Relaxed structures: Fm-3m Pb(111) on Fm-3m Cu(111)

7 cells of Pb(111) on 13 of Cu(111), with [12-3] along [3-41]; the film is strained by −2.0% and −2.0% in the plane and +2.5% along its normal. The learned potential PET-MAD placed the film on the substrate, for up to three pairs of terminations. DFT then relaxed up to 6 Å on each side of the interface, with the rest of the substrate held and the rest of the film rigid, and the same atoms of each slab alone.

The interface (Cu78Pb35), relaxed in r2SCAN+rVV10:
113
Lattice="-2.5239 8.7432 0 -6.3098 -6.5574 0 0 0 38.4" pbc="T T F"
Cu -6.309 -3.648 7.019
Cu -3.785 -3.648 7.019
Cu -7.571 -1.462 7.019
Cu -5.047 -1.462 7.019
Cu -2.523 -1.462 7.019
Cu -6.309 0.724 7.019
Cu -3.785 0.724 7.019
Cu -1.261 0.724 7.019
Cu -7.571 2.909 7.019
Cu -5.047 2.909 7.019
Cu -2.523 2.909 7.019
Cu -3.785 5.095 7.019
Cu -2.523 7.281 7.019
Cu -6.31 -5.106 9.047
Cu -5.048 -2.92 9.047
Cu -6.31 -0.734 9.047
Cu -3.786 -0.734 9.047
Cu -1.262 -0.734 9.047
Cu -7.572 1.452 9.047
Cu -5.048 1.452 9.047
Cu -2.524 1.452 9.047
Cu -6.31 3.638 9.047
Cu -3.786 3.638 9.047
Cu -1.262 3.638 9.047
Cu -5.048 5.823 9.047
Cu -2.524 5.823 9.047
Cu -5.043 -4.369 11.079
Cu -6.305 -2.184 11.079
Cu -3.781 -2.184 11.079
Cu -7.567 0.002 11.079
Cu -5.043 0.002 11.079
Cu -2.519 0.002 11.079
Cu -8.829 2.188 11.079
Cu -6.305 2.188 11.079
Cu -3.781 2.188 11.079
Cu -1.257 2.188 11.079
Cu -5.043 4.374 11.079
Cu -2.519 4.374 11.079
Cu -3.781 6.559 11.079
Cu -6.325 -3.633 13.12
Cu -3.78 -3.634 13.126
Cu -2.519 -1.451 13.122
Cu -7.584 -1.445 13.118
Cu -5.055 -1.442 13.105
Cu -3.793 0.746 13.127
Cu -1.27 0.738 13.132
Cu -6.314 0.755 13.121
Cu -7.575 2.932 13.133
Cu -5.048 2.936 13.144
Cu -2.538 2.92 13.136
Cu -3.781 5.105 13.143
Cu -2.522 7.3 13.135
Cu -5.052 -2.891 15.122
Cu -6.317 -0.687 15.117
Cu -3.78 -0.707 15.136
Cu -6.326 -5.074 15.182
Cu -1.262 -0.704 15.198
Cu -7.579 1.507 15.189
Cu -5.051 1.504 15.18
Cu -2.539 1.479 15.2
Cu -6.315 3.679 15.201
Cu -3.794 3.671 15.233
Cu -1.286 3.668 15.156
Cu -5.038 5.849 15.189
Cu -2.529 5.861 15.187
Cu -6.292 -2.133 17.105
Cu -5.037 0.007 17.13
Cu -5.052 -4.309 17.208
Cu -3.799 -2.162 17.153
Cu -7.531 0.035 17.187
Cu -2.528 0.01 17.233
Cu -1.248 2.246 17.222
Cu -2.49 4.426 17.248
Cu -6.295 -6.515 17.286
Cu -6.292 2.211 17.263
Cu -3.776 2.201 17.289
Cu -5.049 4.407 17.3
Cu -3.772 6.587 17.274
Pb -6.493 -2.453 19.716
Pb -2.973 -2.108 19.707
Pb -4.995 0.737 19.698
Pb -1.579 0.99 19.684
Pb -6.984 3.49 19.714
Pb -3.59 3.807 19.722
Pb -2.152 6.947 19.717
Pb -4.545 -3.19 22.799
Pb -6.538 -0.386 22.817
Pb -3.115 -0.067 22.815
Pb -8.531 2.431 22.825
Pb -5.095 2.745 22.804
Pb -1.673 3.057 22.812
Pb -3.666 5.865 22.809
Pb -6.297 -3.688 25.746
Pb -4.855 -0.566 25.746
Pb -1.429 -0.253 25.746
Pb -6.838 2.245 25.746
Pb -3.413 2.557 25.746
Pb -5.396 5.367 25.746
Pb -1.97 5.679 25.746
Pb -4.495 -4.517 28.73
Pb -6.478 -1.707 28.73
Pb -3.053 -1.394 28.73
Pb -8.461 1.104 28.73
Pb -5.036 1.416 28.73
Pb -1.611 1.728 28.73
Pb -3.594 4.539 28.73
Pb -6.104 -5.658 31.565
Pb -4.662 -2.536 31.565
Pb -6.645 0.275 31.565
Pb -3.22 0.587 31.565
Pb -5.203 3.397 31.565
Pb -1.778 3.709 31.565
Pb -3.761 6.52 31.565

The strained slab of Fm-3m Pb(111) alone (Pb35), relaxed in r2SCAN+rVV10:
35
Lattice="-2.5239 8.7432 0 -6.3098 -6.5574 0 0 0 25.6" pbc="T T F"
Pb -6.457 -2.402 7.015
Pb -3.032 -2.089 7.015
Pb -5.015 0.721 7.015
Pb -1.59 1.033 7.015
Pb -6.998 3.531 7.015
Pb -3.573 3.843 7.015
Pb -2.13 6.966 7.015
Pb -6.071 -6.277 9.838
Pb -4.628 -3.155 9.838
Pb -6.611 -0.344 9.838
Pb -3.186 -0.032 9.838
Pb -5.169 2.778 9.838
Pb -1.744 3.09 9.838
Pb -3.727 5.901 9.838
Pb -6.217 -4.292 12.794
Pb -4.775 -1.17 12.794
Pb -1.35 -0.857 12.794
Pb -6.758 1.641 12.794
Pb -3.333 1.953 12.794
Pb -5.316 4.763 12.794
Pb -1.891 5.075 12.794
Pb -6.399 -2.311 15.779
Pb -2.973 -1.998 15.779
Pb -4.957 0.812 15.779
Pb -1.531 1.124 15.779
Pb -6.94 3.622 15.779
Pb -3.514 3.935 15.779
Pb -2.072 7.057 15.779
Pb -4.582 -3.14 18.613
Pb -6.566 -0.329 18.613
Pb -3.14 -0.017 18.613
Pb -8.549 2.481 18.613
Pb -5.123 2.793 18.613
Pb -1.698 3.106 18.613
Pb -3.681 5.916 18.613
